Relaxed structures: Si/Si0.53125Ge0.4375Sn0.03125 on Si0.75Ge0.25(001)

Each layer is strained to the substrate's lattice, and an alloy is one quasirandom cell.

Bulk Si0.53125Ge0.4375Sn0.03125, strained in its (001) plane (14 Ge, 17 Si and 1 Sn atoms), relaxed in r2SCAN+rVV10:
32
Lattice="7.7584 0 0 0 7.7584 0 0 0 11.2099" pbc="T T T"
Ge 3.937 0.019 0.7
Ge 3.878 3.857 0.702
Ge 7.705 0.02 0.758
Ge 0.007 3.857 0.761
Ge 1.957 0.025 2.124
Si 1.959 3.853 2.126
Si 5.802 0.015 2.176
Ge 5.804 3.864 2.18
Si 5.788 1.912 3.524
Si 1.969 1.967 3.525
Ge 1.97 5.789 3.526
Si 5.79 5.847 3.528
Si 3.899 1.942 4.889
Ge 7.736 1.942 4.884
Si 3.908 5.821 4.929
Ge 7.728 5.821 4.932
Si 3.881 0.02 6.251
Si 7.756 0.023 6.3
Si 3.933 3.864 6.252
Si 7.703 3.861 6.301
Si 1.952 0.088 7.57
Ge 1.951 3.795 7.57
Ge 5.804 0.003 7.706
Si 5.803 3.875 7.704
Ge 1.971 1.911 9.078
Si 5.791 1.967 9.084
Sn 1.963 5.846 9.085
Si 5.79 5.789 9.096
Si 3.911 1.94 10.48
Ge 7.729 1.94 10.48
Si 3.99 5.815 10.568
Ge 7.646 5.815 10.569

A superlattice of the two layers (23 Ge, 72 Si and 1 Sn atoms), relaxed in r2SCAN:
96
Lattice="7.7584 0 0 0 7.7584 0 0 0 32.9851" pbc="T T T"
Si 0.01 0.002 0.699
Si 3.874 0.001 0.664
Si 3.884 3.878 0.663
Si 7.757 3.877 0.698
Si 5.814 0.005 2.019
Si 1.948 3.883 2.021
Si 5.814 3.874 2.029
Si 1.948 7.754 2.031
Si 1.945 1.942 3.371
Si 5.815 1.937 3.377
Si 1.945 5.816 3.376
Si 5.816 5.82 3.368
Si 0.002 1.94 4.716
Si 3.879 1.94 4.725
Si -0.001 5.819 4.716
Si 3.882 5.819 4.723
Si 0.001 0 6.065
Si 3.88 0 6.07
Si 0 3.879 6.065
Si 3.881 3.879 6.07
Si 1.939 0 7.414
Si 5.82 0 7.415
Si 1.939 3.88 7.414
Si 5.82 3.879 7.415
Si 1.94 1.939 8.762
Si 5.819 1.94 8.762
Si 1.939 5.819 8.762
Si 5.819 5.818 8.762
Si 0 1.94 10.109
Si 3.88 1.94 10.11
Si 0 5.819 10.108
Si 3.879 5.819 10.109
Si 3.881 0 11.458
Si 7.756 0 11.455
Si 0.002 3.88 11.454
Si 3.877 3.88 11.458
Si 1.937 0.001 12.799
Si 1.937 3.878 12.808
Si 5.821 3.881 12.798
Si 5.821 7.757 12.808
Si 5.821 1.945 14.148
Si 1.935 5.825 14.148
Si 1.936 1.934 14.154
Si 5.821 5.813 14.157
Si 3.882 1.94 15.485
Si 7.754 1.94 15.498
Si 0.004 5.819 15.501
Si 3.873 5.819 15.487
Ge 3.9 0 16.877
Ge 7.733 0 16.895
Ge 0.024 3.879 16.896
Ge 3.852 3.879 16.878
Ge 1.945 0.026 18.319
Si 1.946 3.855 18.308
Ge 5.809 3.891 18.315
Si 5.808 7.75 18.305
Si 5.791 1.912 19.644
Si 1.96 1.971 19.705
Ge 1.962 5.787 19.71
Si 5.794 5.851 19.692
Si 3.911 1.943 21.038
Ge 7.72 1.943 21.046
Si 3.912 5.821 21.094
Ge 7.722 5.821 21.11
Si 3.885 0.024 22.411
Si 3.939 3.861 22.413
Si 7.751 0.027 22.469
Si 7.696 3.858 22.471
Si 1.954 0.091 23.731
Ge 1.952 3.794 23.733
Ge 5.802 0.003 23.876
Si 5.801 3.874 23.873
Ge 1.973 1.91 25.244
Si 5.79 1.968 25.252
Sn 1.965 5.848 25.254
Si 5.788 5.788 25.265
Si 3.913 1.939 26.646
Ge 7.727 1.939 26.647
Si 3.995 5.815 26.741
Ge 7.641 5.815 26.742
Ge 3.947 0.023 28.08
Ge 7.696 0.024 28.142
Ge 0.004 3.852 28.144
Ge 3.883 3.852 28.082
Ge 1.96 0.026 29.489
Si 1.962 3.851 29.501
Si 5.8 0.024 29.579
Ge 5.803 3.852 29.573
Si 1.975 1.96 30.893
Ge 1.976 5.793 30.89
Si 5.789 5.84 30.91
Si 5.788 1.915 30.954
Ge 0.015 1.939 32.285
Si 3.868 1.939 32.298
Si 3.902 5.819 32.304
Ge 7.738 5.819 32.294
